Relaxed structures: amorphous SiO2/HfO2 with an oxide layer of 75% Tm and 25% Pa

Each slab has the added oxide between SiO2 below and HfO2 above. Learned potentials melted, quenched and relaxed it. DFT then relaxed only its middle, for up to 12 steps.

A slab (Hf24O110Pa2Si24Tm6), relaxed in r2SCAN:
166
Lattice="10.5 0 0 0 10.5 0 0 0 29" pbc="T T F"
O 0.84 8.941 5.117
O 9.098 7.178 5.359
O 5.346 7.885 5.436
O 3.725 9.862 5.38
O 8.989 4.465 5.622
O 6.382 10.398 5.571
O 1.665 0.791 5.684
O 8.192 1.866 5.777
O 2.261 3.598 5.848
O 4.191 5.452 5.812
O 6.791 5.821 5.837
Si 2.143 9.735 5.821
Si 9.937 8.491 5.896
Si 5.168 9.394 6.004
O 8.937 9.77 5.986
Si 8.383 5.905 6.106
Si 5.375 6.476 6.235
Si 7.77 0.373 6.285
Si 1.586 2.216 6.446
Si 9.028 3.075 6.473
Si 2.922 4.879 6.64
O 0.037 2.566 6.652
O 1.899 6.135 6.879
O 2.336 8.826 7.182
O 10.449 7.977 7.351
O 5.347 9.317 7.632
O 8.534 5.994 7.731
Si 1.474 7.513 7.659
O 2.355 1.893 7.832
O 5.153 6.781 7.832
O 7.542 0.557 7.88
O 8.458 3.424 7.971
O 3.437 4.273 8.071
Si 5.214 8.133 8.747
Si 8.52 4.809 8.842
Si 2.932 2.97 8.886
O 1.489 6.792 9.113
Si 7.425 0.38 9.541
O 1.686 3.875 9.609
O 6.499 7.668 9.636
O 9.923 4.989 9.713
Si 1.059 5.354 9.784
O 5.893 -0.001 9.858
O 7.341 5.113 9.89
O 4.156 8.64 9.864
O 3.86 2.374 9.993
O 8.434 9.743 10.236
O 7.652 1.783 10.321
Si 7.023 6.548 10.653
Si 4.931 9.692 10.916
O 8.516 7.107 11.051
O 0.11 8.46 11.117
O 1.177 5.895 11.304
Si 9.019 8.677 11.325
O 3.91 0.318 11.569
Si 4.053 1.961 11.569
Si 7.202 2.18 11.876
O 5.544 2.511 11.914
O 6.296 6.166 12.013
Si 1.066 7.438 11.999
O 5.794 9.026 12.034
Tm 9.62 5.187 12.142
O 2.425 8.213 12.236
O 8.232 3.396 12.277
O 2.777 2.42 12.466
O 7.398 1.026 12.94
O 8.653 8.881 12.913
O 0.523 3.91 13.241
O 0.176 6.871 13.234
Si 6.707 6.099 13.629
Si 1.957 3.17 13.754
O 8.228 5.523 13.755
O 0.347 9.836 13.833
Pa 2.431 9.65 13.938
Tm 6.526 9.777 13.908
O 5.611 5.141 14.318
O 6.393 7.531 14.34
O 3.083 4.081 14.425
Si 9.478 9.168 14.374
O 4.364 9.759 14.366
Pa 9.012 3.248 14.62
O 1.296 2.039 14.723
O 2.427 7.609 14.84
O 8.431 10.173 15.043
Tm 4.426 6.976 15.299
O 7.162 2.973 15.35
Tm 0.67 6.518 15.417
O 9.793 8.087 15.536
Hf 4.924 3.64 15.634
O 6.051 0.467 15.83
O 9.889 4.697 15.814
O 2.279 10.339 15.924
O 9.535 1.846 16.13
O 3.889 2.062 16.074
O 4.13 5.229 16.542
Hf 4.243 0.179 16.685
Hf 7.797 0.837 16.674
Hf 1.088 1.376 16.726
O 4.293 8.522 16.692
O 5.93 3.523 17.708
O 0.731 6.652 17.697
O 7.742 9.662 17.663
O 0.82 3.119 17.777
O 0.195 10.33 17.798
O 8.587 6.517 17.998
Tm 9.458 8.425 18.003
Tm 9.855 4.83 18.073
O 5.868 6.662 18.19
O 2.486 1.004 18.289
O 5.16 10.176 18.411
Hf 4.636 4.912 18.492
O 7.863 1.534 18.591
Hf 4.504 8.159 18.629
O 3.394 6.402 19.031
O 3.49 3.535 19.253
O 2.712 8.725 19.326
Hf 6.897 3.056 19.518
O 8.316 4.508 19.515
Hf 1.577 6.87 19.549
Hf 6.886 10.133 19.544
Hf 1.389 10.234 19.469
Hf 1.7 3.047 19.589
Hf 7.344 6.544 19.567
O 8.167 8.416 19.762
O 0.749 4.923 19.914
O 0.319 8.439 19.961
O 5.84 4.895 20.12
O 0.582 1.444 20.17
O 5.919 1.408 20.201
O 5.734 8.429 20.164
O 6.972 3.173 21.742
O 1.726 6.667 21.749
O 6.976 6.659 21.742
O 6.97 10.16 21.742
O 1.724 3.161 21.751
O 1.722 10.164 21.75
O 4.446 3.166 21.937
O 9.698 3.166 21.937
O 4.449 6.664 21.935
O 9.701 6.667 21.942
O 4.444 10.166 21.938
O 9.696 10.166 21.936
Hf 0.315 1.415 22.233
Hf 5.562 1.415 22.225
Hf 0.318 4.915 22.233
Hf 5.569 4.915 22.228
Hf 0.317 8.416 22.235
Hf 5.564 8.415 22.224
Hf 2.983 3.163 23.333
Hf 8.23 3.165 23.326
Hf 2.986 6.663 23.331
Hf 8.23 6.663 23.328
Hf 2.98 10.163 23.333
Hf 8.229 10.163 23.326
O 1.689 1.414 23.704
O 6.939 1.416 23.691
O 1.694 4.917 23.703
O 6.941 4.917 23.703
O 1.692 8.416 23.706
O 6.94 8.412 23.694
O 4.132 1.415 23.757
O 9.379 1.415 23.755
O 4.136 4.914 23.755
O 9.383 4.913 23.756
O 4.134 8.414 23.754
O 9.38 8.416 23.758

A slab (Hf24O110Pa2Si24Tm6), relaxed in r2SCAN:
166
Lattice="10.5 0 0 0 10.5 0 0 0 29" pbc="T T F"
O 9.739 0.756 5.101
O 1.187 9.284 5.231
O 9.006 8.667 5.429
O 8.738 3.546 5.528
O 8.251 6.157 5.513
Si 10.173 9.781 5.688
O 3.973 8.956 5.83
O 6.047 0.08 5.946
O 2.245 6.961 5.888
Si 9.345 2.083 6.012
O 5.645 2.652 6.038
O 3.972 4.904 6.037
O 6.487 8.022 6.099
Si 2.411 8.58 6.103
Si 8.047 7.609 6.226
Si 8.325 4.835 6.45
Si 5.438 9.182 6.506
O 3.032 2.526 6.556
O 0.265 2.458 6.678
Si 4.377 3.445 6.67
Si 6.451 1.424 6.75
Si 2.793 5.747 6.816
O 8.058 1.578 6.872
Si 1.647 2.975 7.31
O 1.712 4.614 7.288
O 6.914 4.845 7.297
O 10.213 9.863 7.309
O 9.506 5.06 7.562
O 2.159 9.079 7.639
O 8.411 7.379 7.835
O 3.34 6.514 8.129
O 5.422 9.258 8.149
O 4.755 3.789 8.23
O 0.404 7.352 8.232
O 5.941 1.275 8.283
Si 0.667 8.96 8.252
Si 9.608 6.411 8.461
O 1.731 2.239 8.74
Si 6.05 4.673 8.678
O 5.628 6.186 8.967
Si 5.63 10.461 9.214
Si 4.188 6.633 9.49
O 0.594 9.451 9.786
O 6.989 4.408 9.982
O 9.162 6.079 9.975
O 4.453 0.42 10.161
O 6.694 9.635 10.2
Si 1.282 2.433 10.31
O 4.556 7.966 10.348
O 10.162 2.123 10.546
O 3.517 5.645 10.554
O 1.527 3.986 10.756
Si 7.794 5.605 10.787
Si 6.027 8.371 10.984
O 6.991 7.045 11.107
O 2.037 1.473 11.325
Si 0.798 9.252 11.367
Si 2.742 4.675 11.581
Si 9.632 1.434 11.903
O 2.328 9.301 11.925
Tm 3.739 0.562 12.005
O 0.306 7.848 12.033
O 8.046 1.242 12.138
O 10.357 10.403 12.097
O 3.791 3.569 12.169
O 8.307 5.076 12.191
O 5.665 8.882 12.509
O 2.273 5.553 12.859
Tm 9.457 6.515 13.134
O 10.171 2.035 13.332
Tm 2.158 7.592 13.34
O 5.266 1.519 13.384
O 5.385 5.727 13.575
Hf 5.927 7.544 14.042
O 7.938 7.617 14.036
Pa 7.162 1.111 14.134
Pa 4.594 3.851 14.143
Hf 0.254 0.39 14.309
O 1.887 9.689 14.619
O 6.757 3.297 14.703
O 0.507 7.148 14.707
O 3.875 8.157 14.705
O 9.035 10.138 14.711
O 3.256 2.693 15.047
O 9.65 5.034 14.953
O 6.409 10.413 15.551
Si 3.053 9.196 15.676
Si 0.053 6.103 15.86
O 0.581 1.266 16.01
Hf 8.284 3.893 15.956
O 4.002 5.267 15.974
O 6.293 7.684 15.98
O 8.499 1.919 16.076
Tm 8.292 8.618 16.074
O 3.846 0.008 16.213
O 1.345 5.434 16.563
Tm 2.501 1.702 16.81
O 9.439 6.792 16.842
O 7.091 5.031 17.041
O 2.446 8.528 17.011
Si 2.835 5.158 17.111
Tm 5.389 6.472 17.381
Hf 9.653 1.109 17.542
O 9.957 9.684 17.634
Hf 5.439 10.458 17.624
O 2.95 3.646 17.698
O 9.547 4.096 17.66
O 7.27 9.472 17.776
O 6.389 1.672 17.933
O 3.392 6.15 18.283
O 0.79 1.903 18.457
Hf 8.412 5.768 18.489
O 4.859 8.523 18.454
O 3.721 1.238 18.578
Hf 2.811 8.119 18.932
O 6.617 6.588 19.081
O 1.057 7.246 19.068
O 8.784 1.962 19.303
O 8.84 7.498 19.356
Hf 3.474 2.926 19.546
Hf 10.401 3.382 19.492
Hf 7.052 8.565 19.526
Hf 10.397 8.796 19.462
Hf 6.812 1.835 19.811
O 5.344 3.397 19.827
O 1.766 9.61 19.924
O 5.859 10.439 19.855
O 1.74 4.081 20.031
O 8.856 4.644 20.066
O 8.664 9.836 20.122
O 0.003 3.215 21.655
O 3.527 3.216 21.658
O 7.015 3.213 21.661
O 0.017 8.465 21.653
O 3.537 8.467 21.651
O 7.027 8.464 21.656
O 0.018 0.493 21.846
O 3.523 0.494 21.844
O 7.021 0.494 21.853
O 0.02 5.741 21.853
O 3.525 5.742 21.854
O 7.021 5.744 21.859
Hf 1.77 4.635 22.138
Hf 5.273 4.629 22.147
Hf 8.767 4.628 22.144
Hf 1.771 9.884 22.131
Hf 5.274 9.88 22.135
Hf 8.769 9.879 22.137
Hf 0.014 1.966 23.238
Hf 3.519 1.965 23.239
Hf 7.017 1.966 23.246
Hf 0.023 7.218 23.239
Hf 3.528 7.22 23.239
Hf 7.026 7.22 23.246
O 1.762 3.265 23.605
O 5.267 3.263 23.624
O 8.761 3.263 23.622
O 1.778 8.518 23.602
O 5.278 8.516 23.614
O 8.774 8.515 23.616
O 1.768 0.825 23.656
O 5.265 0.82 23.662
O 8.77 0.82 23.664
O 1.774 6.078 23.662
O 5.272 6.074 23.67
O 8.776 6.073 23.668

A slab (Hf24O110Pa2Si24Tm6), relaxed in r2SCAN:
166
Lattice="10.5 0 0 0 10.5 0 0 0 29" pbc="T T F"
O 0.157 7.94 5.328
O 8.508 2.124 5.361
O 2.84 7.321 5.411
O 8 7.351 5.371
O 0.565 1.267 5.515
O 2.162 9.77 5.525
O 5.884 2.443 5.6
O 5.411 6.386 5.576
O 3.276 1.653 5.731
O 7.429 4.682 5.729
O 9.048 9.944 5.726
Si 1.643 8.293 5.908
Si 9.534 1 5.994
Si 7.337 3.072 6.034
Si 6.974 6.236 6.047
Si 9.2 8.319 5.978
Si 1.981 0.748 6.14
Si 3.934 6.487 6.27
O 3.195 5.057 6.495
Si 4.66 1.943 6.55
O 4.979 0.571 7.366
O 1.437 8.235 7.505
O 9.583 1.3 7.597
O 7.467 2.858 7.642
O 4.41 3.12 7.639
O 7.012 6.582 7.648
O 9.196 7.953 7.58
O 4.149 7.168 7.712
O 1.915 0.639 7.786
Si 3.121 4.091 7.783
O 1.792 3.168 7.915
O 7.395 0.229 8.212
Si 8.22 1.629 8.4
Si 5.835 0.018 8.619
Si 8.152 7.243 8.609
Si 1.863 1.843 8.877
O 5.318 9.058 8.959
Si 4.521 7.688 9.123
Si 1.502 8.007 9.106
O 3.431 4.832 9.229
O 8.761 6.038 9.506
O 1.194 6.436 9.495
O 7.572 8.3 9.66
O 3.077 8.165 9.766
O 5.711 1.012 9.921
O 0.684 1.508 9.895
O 3.132 2.017 9.894
O 8.521 2.106 9.894
O 0.558 8.932 9.953
O 5.153 6.522 10.065
O 5.624 3.717 10.271
Si 4.588 4.974 10.377
Si 5.683 2.233 10.995
Si 1.083 5.912 11.017
O 0.958 4.301 11.105
Si 8.652 5.942 11.119
Tm 10.398 10.466 11.145
Si 7.372 8.529 11.296
Si 8.417 2.792 11.351
Si 3.026 1.531 11.46
O 8.405 4.397 11.476
O 2.822 10.464 11.577
O 10.127 6.396 11.69
O 5.852 8.85 11.75
O 8.512 9.575 11.689
O 7.645 6.959 11.834
O 7.027 2.24 11.93
O 4.163 5.026 11.937
Tm 3.77 8.678 11.885
O 4.473 2.006 12.038
O 9.782 2.307 12.112
O 2.054 6.655 12.086
Si 0.645 3.25 12.319
O 1.891 2.252 12.378
O 0.67 9.625 12.995
Tm 0.47 7.433 13.539
O 0.408 4.042 13.708
O 3.818 7.671 13.735
Hf 3.79 5.636 13.779
Si 0.778 10.261 14.503
O 5.548 6.031 14.718
O 9.201 7.192 14.723
O 1.984 0.767 14.836
O 3.06 4.096 14.842
O 4.551 9.938 14.885
O 1.778 6.345 14.958
O 9.77 0.074 15.05
Hf 5.237 8.053 15.169
O 0.964 8.779 15.234
Pa 1.196 4.319 15.743
O 5.682 1.698 15.899
Hf 9.112 8.868 15.926
Tm 7.775 5.887 15.98
Pa 3.809 0.829 16.147
O 7.097 8.077 16.052
O 9.692 4.696 16.674
Hf 1.928 7.705 16.697
O 4.061 7.662 16.668
O 2.037 2.697 17.006
O 6.737 4.252 17.066
O 10.233 7.798 17.201
O 2.366 9.828 17.167
Hf 6.848 2.34 17.425
O 1.892 5.575 17.436
O 5.128 10.177 17.707
O 8.735 9.766 17.761
O 8.857 2.389 18.055
O 7.954 6.278 18.14
O 5.102 2.474 18.392
Tm 5.256 8.091 18.616
Hf 9.039 4.52 18.74
O 1.959 7.833 18.713
Hf 1.83 2.603 18.947
O 0.553 1.02 19.043
Tm 5.317 4.571 19.019
Hf 9.095 7.772 18.964
Hf 1.888 9.87 19.131
Hf 9.039 0.597 19.16
O 3.112 1.106 19.223
O 7.059 1.051 19.223
O 4.131 6.363 19.151
Hf 5.09 0.656 19.411
Hf 2.052 5.96 19.38
O 10.337 6.218 19.376
O 0.288 3.742 19.633
O 3.264 3.941 19.652
O 7.275 3.925 19.679
O 7.188 8.553 19.674
O 10.468 9.16 19.741
O 3.845 9.245 19.756
O 1.893 5.085 21.322
O 5.39 5.092 21.319
O 8.891 5.086 21.317
O 1.894 10.334 21.32
O 5.391 10.341 21.317
O 8.888 10.337 21.318
O 1.89 2.556 21.513
O 5.39 2.564 21.511
O 8.892 2.559 21.513
O 1.89 7.806 21.515
O 5.391 7.814 21.518
O 8.891 7.809 21.508
Hf 0.142 3.673 21.803
Hf 3.64 3.677 21.802
Hf 7.141 3.678 21.8
Hf 0.141 8.923 21.8
Hf 3.639 8.926 21.805
Hf 7.141 8.928 21.801
Hf 1.89 1.087 22.905
Hf 5.39 1.091 22.901
Hf 8.889 1.088 22.903
Hf 1.89 6.337 22.906
Hf 5.39 6.34 22.906
Hf 8.89 6.339 22.9
O 0.14 2.235 23.332
O 3.64 2.236 23.329
O 7.139 2.238 23.326
O 0.14 5.043 23.274
O 3.642 5.045 23.277
O 7.141 5.045 23.274
O 0.138 7.485 23.329
O 3.638 7.486 23.333
O 7.144 7.488 23.328
O 0.139 10.293 23.271
O 3.642 10.295 23.278
O 7.141 10.295 23.276

A slab (Hf24O110Pa2Si24Tm6), relaxed in r2SCAN:
166
Lattice="10.5 0 0 0 10.5 0 0 0 30" pbc="T T F"
O 2.934 7.616 5.464
O 2.021 5.082 5.618
O 2.283 10.496 5.832
O 10.009 3.853 5.983
O 4.697 5.555 6.022
Si 3.159 6.142 6.148
O 1.854 2.555 6.238
O 7.084 4.106 6.239
Si 2.674 8.983 6.346
Si 1.091 3.98 6.416
O 6.705 0.15 6.597
Si 2.622 1.268 6.816
O 4.266 1.364 6.804
Si 8.585 3.684 6.83
O 9.384 10.019 6.793
Si 6.032 5.204 6.912
O 4.204 9.258 6.924
Si 5.177 0.056 7.203
O 8.49 2.088 7.173
O 6.965 6.523 7.166
O 1.292 8.655 7.178
Si 8.154 0.487 7.324
O 9.471 7.399 7.396
Si 10.236 8.835 7.589
O 2.877 6.383 7.735
O 1.141 4.42 7.983
O 8.774 4.814 8.01
Si 8.352 6.4 8.028
O 2.164 1.002 8.376
O 5.543 4.683 8.386
O 3.672 2.935 8.724
Si 2.068 5.465 8.799
O 5.476 10.496 8.766
O 8.065 0.122 8.902
O 10.206 9.215 9.169
Si 4.499 4.113 9.449
Si 2.589 2.05 9.539
O 8.223 6.805 9.571
O 3.279 5.099 9.835
O 0.934 6.121 9.777
Si 6.695 10.24 9.791
O 6.51 8.655 10.223
O 1.345 2.662 10.281
Si 9.841 9.935 10.564
O 5.155 3.508 10.805
Si 7.743 7.736 10.775
O 9.648 0.991 10.9
O 3.444 1.48 10.886
O 6.782 0.572 11.157
O 8.728 8.961 11.243
Si 1.171 6.335 11.362
O 2.478 7.324 11.357
O 0.629 9.735 11.668
Si 4.332 2.531 11.835
Tm 1.223 1.454 12.019
O 7.473 6.795 12.033
O 0.003 7.236 12.099
O 8.084 4.088 12.238
Tm 8.238 1.999 12.26
O 1.264 5.065 12.337
O 4.37 8.78 12.623
Si 3.197 7.748 12.733
O 3.386 3.397 12.844
Si 0.367 8.608 12.849
O 5.253 1.715 12.861
Si 7.658 5.442 12.954
Tm 5.948 10.111 13.064
O 10.231 2.018 13.413
O 6.175 5.288 13.616
O 3.444 6.39 13.554
O 1.863 8.529 13.558
O 2.518 1.103 13.676
O 9.748 9.116 13.912
O 7.523 0.929 13.998
Hf 2.375 4.806 13.986
O 8.689 5.821 14.188
O 7.05 8.752 14.637
Tm 4.231 2.184 14.752
O 4.752 10.216 14.943
Si 0.076 2.106 15.002
Si 8.593 8.967 15.079
Tm 2.579 10.116 15.056
O 1.132 3.372 15.27
O 3.825 4.178 15.361
Hf 5.569 5.184 15.407
O 6.157 3.077 15.563
O 0.7 0.739 15.668
O 9.227 2.514 15.771
O 1.902 5.815 15.789
Si 8.65 6.122 15.789
O 4.637 7.091 15.808
Hf 7.462 1.624 15.898
O 9.106 7.699 15.982
O 8.663 10.15 16.209
Hf 5.596 8.913 16.279
O 7.178 5.851 16.381
O 1.693 8.598 16.398
O 3.383 1.244 16.611
O 9.719 5.299 16.639
Hf 0.918 4.509 17.024
Hf 2.903 7.17 16.978
O 6.165 0.277 17.1
Tm 0.157 9.817 17.154
O 4.075 8.816 17.658
O 7.855 1.821 17.965
O 6.711 8.406 18.012
O 1.582 6.167 18.334
O 4.456 6.229 18.295
O 2.363 3.486 18.434
O 10.303 3.442 18.534
O 1.713 0.087 18.565
Pa 3.771 1.144 18.56
O 4.934 2.974 18.648
Hf 7.514 10.304 18.699
O 9.505 10.262 18.921
Hf 3.995 4.601 19.22
Hf 8.634 2.741 19.447
O 5.095 10.093 19.62
Pa 5.369 7.917 19.663
O 0.476 8.431 20.029
Hf 1.089 3.346 20.121
Hf 0.977 6.591 20.258
Hf 0.615 10.397 20.263
O 7.596 1.152 20.423
O 2.265 1.625 20.437
O 7.187 9.122 20.401
O 2.432 4.971 20.489
O 3.375 7.929 20.509
O 10.114 1.83 20.633
O 7.65 4.025 20.605
O 10.27 5.034 20.69
O 4.871 1.697 20.871
O 4.928 5.238 20.982
Hf 5.997 0.083 21.522
Hf 6.012 3.366 21.656
O 7.457 6.758 21.845
O 5.432 8.294 22.039
O 1.905 10.102 22.038
O 1.54 3.458 22.163
O 1.759 6.718 22.178
O 9.915 10.077 22.161
Hf 3.116 1.466 22.3
Hf 8.755 5.146 22.417
O 9.801 6.936 22.415
Hf 8.722 1.323 22.452
O 4.164 3.284 22.452
Hf 3.059 5.079 22.477
Hf 3.347 8.502 22.486
O 6.828 1.999 22.741
O 9.41 3.242 22.657
O 4.343 10.426 22.724
Hf 8.418 8.445 22.823
O 7.415 10.239 22.82
O 6.846 4.658 23.197
Hf 5.972 6.522 23.276
O 3.977 6.669 23.538
Hf 0.723 10.175 23.75
Hf 0.547 3.29 23.857
Hf 0.662 6.829 23.876
O 1.935 1.507 23.963
O 9.931 1.325 24.144
O 2.016 8.554 24.116
O 1.928 4.933 24.186
O 9.951 5.116 24.197
O 7.248 7.649 24.228
O 9.989 8.586 24.301

A slab (Hf24O110Pa2Si24Tm6), relaxed in r2SCAN:
166
Lattice="10.5 0 0 0 10.5 0 0 0 30" pbc="T T F"
O 0.076 7.246 5.431
O 2.615 6.814 5.607
O 3.907 4.44 6.011
O 7.717 6.801 5.96
O 5.443 2.107 6.098
O 6.523 4.466 6.148
O 1.752 9.341 6.073
O 5.176 6.732 6.249
Si 1.427 7.761 6.182
O 3.986 0.092 6.257
Si 3.738 6.014 6.439
Si 9.23 7.217 6.36
O 6.92 10.473 6.443
O 9.103 8.836 6.546
Si 5.208 3.607 6.574
Si 6.545 5.991 6.716
Si 5.449 0.635 6.777
Si 2.524 10.424 7.004
O 1.488 1.186 7.23
Si 8.323 10.082 7.213
O 9.348 0.839 7.415
O 10.342 3.313 7.444
O 9.539 5.99 7.404
O 1.266 7.563 7.799
Si 0.108 1.765 7.925
O 3.376 6.123 8.024
O 5.057 3.62 8.191
Si 10.142 4.735 8.225
O 5.37 0.556 8.396
O 6.45 5.825 8.367
O 2.964 9.984 8.523
O 7.96 9.428 8.64
O 1.083 5.178 8.835
Si 2.001 6.512 8.795
Si 5.653 4.68 9.254
Si 4.172 0.146 9.402
O 0.481 1.577 9.474
O 9.242 4.476 9.573
O 3.294 1.426 9.905
O 10.091 8.56 9.875
O 6.79 3.856 10.121
Si 8.571 9.088 10.082
O 2.068 7.368 10.216
O 4.605 5.313 10.265
Si 1.763 1.16 10.419
Si 8.273 3.926 10.747
O 4.694 9.878 10.709
O 7.598 8.029 10.844
Si 0.931 8.546 10.834
O 1.558 10.053 10.817
O 8.568 10.399 11.042
O 8.842 2.451 11.248
O 1.644 2.057 11.701
Tm 3.714 6.461 11.725
Si 8.067 1.169 11.884
O 6.551 1.516 12.12
O 8.204 4.731 12.174
Si 6.948 7.966 12.328
O 0.465 8.074 12.262
Si 4.592 9.613 12.325
O 2.145 5.327 12.424
O 5.926 6.688 12.498
O 3.638 8.388 12.585
O 6.156 9.312 12.736
Tm 0.453 1.602 13.227
O 4.162 0.395 13.313
O 8.793 0.881 13.388
O 8.068 7.559 13.436
Hf 7.196 5.524 13.65
Si 1.367 5.015 13.744
Tm 5.748 2.256 13.862
O 0.444 3.681 13.911
Tm 10.081 8.23 14.118
O 5.669 4.339 14.23
O 0.554 10.113 14.222
O 0.575 6.299 14.47
O 2.167 1.669 14.552
Si 3.391 0.625 14.776
O 2.417 4.712 15.001
Si 8.721 0.873 15.075
O 7.292 1.607 15.318
O 8.043 5.582 15.432
O 4.52 1.563 15.494
O 10.052 1.717 15.524
O 2.931 9.888 15.701
Hf 1.182 3.079 15.945
O 8.966 9.978 15.854
Hf 0.959 10.429 16.194
Tm 4.392 4.816 16.318
O 5.955 9.733 16.344
O 0.41 8.3 16.474
Pa 1.215 6.246 16.646
O 5.847 6.429 16.595
O 3.166 6.803 16.67
O 10.364 4.438 16.807
Si 7.452 6.194 16.814
O 1.706 1.586 17.085
Pa 5.947 1.001 17.19
O 5.723 3.242 17.167
O 2.444 4.145 17.22
O 8.216 7.547 17.193
Tm 4.631 8.341 17.323
Hf 9.16 9.095 17.976
O 7.724 5.129 18.072
O 0.286 10.37 18.219
O 4.421 10.427 18.318
O 7.777 0.084 18.451
O 4.301 4.875 18.726
O 0.879 5.594 18.72
Hf 9.569 4.312 18.911
Hf 6.232 3.985 19.072
Hf 2.375 3.891 19.205
O 5.26 7.685 19.152
O 0.483 2.891 19.34
O 9.961 8.052 19.445
O 5.784 2.021 19.485
O 8.122 2.975 19.492
O 2.926 2.133 19.81
O 2.542 7.497 19.805
Hf 0.893 0.924 19.886
Hf 4.256 0.645 20.194
Hf 7.693 1.085 20.239
Hf 4.267 6.434 20.192
Hf 0.757 6.866 20.319
O 9.574 0.357 20.608
O 9.743 5.252 20.6
O 2.52 5.11 20.741
O 5.899 5.067 20.687
O 2.436 10.319 20.654
O 6.097 10.408 20.759
O 7.793 1.171 22.348
O 0.799 6.423 22.331
O 4.282 6.423 22.333
O 7.793 6.417 22.329
O 0.796 1.175 22.351
O 4.287 1.175 22.35
O 0.795 3.893 22.543
O 4.294 3.894 22.543
O 7.794 3.888 22.534
O 0.797 9.147 22.533
O 4.293 9.148 22.533
O 7.795 9.143 22.527
Hf 2.544 5.011 22.822
Hf 6.045 5.005 22.817
Hf 9.544 5.004 22.817
Hf 2.545 10.266 22.831
Hf 6.045 10.261 22.826
Hf 9.546 10.26 22.826
Hf 0.794 2.424 23.938
Hf 4.294 2.424 23.937
Hf 7.794 2.421 23.934
Hf 0.796 7.67 23.918
Hf 4.293 7.672 23.919
Hf 7.795 7.669 23.913
O 2.543 1.128 24.313
O 6.045 1.125 24.303
O 9.544 1.123 24.306
O 2.543 6.378 24.297
O 6.043 6.376 24.284
O 9.546 6.373 24.285
O 2.545 8.82 24.35
O 6.047 8.816 24.345
O 9.543 8.814 24.343
O 2.544 3.573 24.356
O 6.048 3.57 24.356
O 9.541 3.569 24.355
